Relaxed point defects in NbGe2 (I4/mmm)

Each is one defect in a periodic cell, named by the atoms that it adds and removes. Nearby atoms may have rearranged, and its site needn't be the most stable one. Unless it was free, the lattice is the bulk crystal's, which may come from another functional.

One interstitial O atom (Ge10Nb5O), relaxed in r2SCAN with the lattice free:
16
Lattice="-5.1162 1.7374 4.3424 5.1162 -1.7374 4.3424 1.6938 5.1771 4.3424" pbc="T T T"
Nb -0.006 0.003 0.041
Ge 0.279 -0.026 2.796
Nb 1.706 1.719 4.338
Nb -1.738 1.729 4.485
Ge 3.379 0.056 5.623
Ge 0.032 3.383 5.623
Ge -3.411 3.457 5.68
Ge 0.017 0.072 5.793
Ge 3.395 3.367 5.793
Ge -1.983 5.202 7.139
Ge 1.706 1.719 7.255
Ge 5.085 1.675 7.283
Ge -1.674 1.763 7.283
O -0.006 5.177 7.689
Nb 3.418 3.435 8.726
Nb 0.033 3.447 8.827
